Relaxed surfaces of Nb2SnB (P63/mmc)

Miller indices refer to the conventional cell with roughly a = 3.3 Å, c = 13.8 Å. A slab's termination, or an adsorbate's site, needn't be the most stable one. Unless it was free, the lattice is the bulk crystal's, which may come from another functional.

A (0001) slab (2 B, 4 Nb and 2 Sn atoms), relaxed in PBEsol with the first 3 atoms held:
8
Lattice="3.2575 0 0 -1.6288 2.8211 0 0 0 26.4818" pbc="T T F"
B 0 0 10.882
Nb 1.629 0.94 12.107
Sn 0 1.881 14.375
Sn 1.629 0.94 7.213
Nb 0 1.881 9.661
Nb 1.629 0.94 16.664
B 0 0 17.913
Nb 0 1.881 19.066

A (10-10) slab (8 B, 16 Nb and 8 Sn atoms), relaxed in PBEsol:
32
Lattice="3.2575 0 0 0 13.9695 0 0 0 27.0048" pbc="T T F"
Sn 1.629 10.477 7.393
Nb 0 8.31 8.558
Nb 0 12.644 8.558
B 1.629 0.037 9.19
B 1.629 6.948 9.19
Nb 0 1.153 10.251
Nb 0 5.831 10.251
Sn 0 10.477 10.303
Sn 1.629 3.492 10.842
Nb 1.629 8.2 11.189
Nb 1.629 12.754 11.189
B 0 6.993 12.13
B 0 13.961 12.13
Nb 1.629 1.234 13.016
Nb 1.629 5.751 13.016
Sn 1.629 10.477 13.14
Sn 0 3.492 13.865
Nb 0 8.218 13.988
Nb 0 12.736 13.988
B 1.629 0.008 14.874
B 1.629 6.976 14.874
Nb 0 1.215 15.816
Nb 0 5.769 15.816
Sn 0 10.477 16.163
Sn 1.629 3.492 16.702
Nb 1.629 8.138 16.754
Nb 1.629 12.816 16.754
B 0 7.021 17.815
B 0 13.933 17.815
Nb 1.629 1.326 18.447
Nb 1.629 5.659 18.447
Sn 0 3.492 19.612

A (0001) slab (8 B, 16 Nb and 8 Sn atoms), relaxed in PBEsol:
32
Lattice="3.2575 0 0 0 11.2844 0 0 0 28.7495" pbc="T T F"
Sn 0 9.376 7.302
Sn 1.629 0.858 7.357
Nb 0 1.871 9.648
Nb 1.629 4.686 9.669
Nb 0 7.564 9.652
Nb 1.629 10.351 9.706
B 0 5.637 10.802
B 0 0.031 10.889
B 1.629 2.836 10.851
B 1.629 8.457 10.869
Nb 1.629 0.974 12.118
Nb 0 3.775 12.084
Nb 1.629 6.567 12.072
Nb 0 9.408 12.111
Sn 0 1.889 14.386
Sn 1.629 4.709 14.374
Sn 0 7.531 14.364
Sn 1.629 10.351 14.375
Nb 0 3.766 16.639
Nb 1.629 6.617 16.632
Nb 1.629 0.925 16.678
Nb 0 9.418 16.666
B 1.629 2.814 17.881
B 0 5.674 17.861
B 1.629 8.478 17.898
B 0 11.279 17.948
Nb 1.629 4.709 19.044
Nb 0 1.922 19.098
Nb 0 7.514 19.101
Nb 1.629 10.328 19.08
Sn 0 3.734 21.448
Sn 1.629 6.501 21.392

A (10-11) slab (8 B, 16 Nb and 8 Sn atoms), relaxed in PBEsol with the first 13 atoms held:
32
Lattice="3.2575 0 0 1.6288 14.2515 0 0 0 26.7749" pbc="T T F"
B 3.258 12.576 11.319
Sn 1.629 8.967 11.55
Nb 3.258 6.558 12.023
Nb 1.629 13.59 12.484
B 1.629 5.171 12.702
Nb 3.258 11.003 12.921
Nb 3.258 3.785 13.381
Sn 1.629 1.376 13.854
B 1.629 12.018 14.085
Sn 3.258 8.408 14.315
Nb 1.629 5.999 14.788
Nb 3.258 13.032 15.249
B 3.258 4.613 15.467
Nb 3.258 12.007 7.729
Sn 3.258 9.335 8.501
B 1.629 13.239 8.51
Nb 1.629 7.092 9.493
B 3.258 5.641 9.829
Nb 3.258 14.097 9.774
Nb 1.629 11.536 10.152
Nb 1.629 4.362 10.67
Sn 3.258 1.978 10.889
Nb 1.629 10.47 15.725
Nb 1.629 3.258 16.146
Sn 3.258 0.834 16.594
B 3.258 11.387 16.961
Sn 1.629 7.922 17.224
Nb 3.258 5.446 17.5
Nb 1.629 12.598 17.846
B 1.629 4.144 18.337
Nb 3.258 2.671 18.692
Sn 1.629 0.288 19.412

A (10-12) slab (8 B, 16 Nb and 8 Sn atoms), relaxed in PBEsol:
32
Lattice="3.2575 0 0 0 15.0659 0 0 0 25.2886" pbc="T T F"
Nb 0 10.884 7.676
Sn 0 8.117 7.989
B 0 4.211 8.641
Nb 1.629 5.714 8.593
B 1.629 11.974 8.64
Sn 0 0.328 8.973
Nb 1.629 2.798 9.24
Nb 1.629 10.01 9.984
Nb 0 12.616 10.018
Sn 1.629 7.288 10.91
Nb 0 4.768 10.953
B 0 10.797 11.332
B 1.629 3.293 11.384
Nb 0 1.809 11.746
Sn 1.629 14.45 11.683
Nb 1.629 11.623 12.623
Nb 0 9 12.666
Nb 1.629 3.749 13.543
Sn 0 6.174 13.605
B 0 2.265 13.904
B 1.629 9.826 13.956
Nb 1.629 0.79 14.335
Sn 0 13.336 14.378
Nb 1.629 8.007 15.271
Nb 0 10.613 15.305
Nb 0 2.759 16.049
Sn 1.629 5.23 16.316
B 1.629 1.346 16.647
B 0 8.649 16.648
Nb 0 14.909 16.696
Sn 1.629 12.506 17.3
Nb 1.629 9.739 17.613
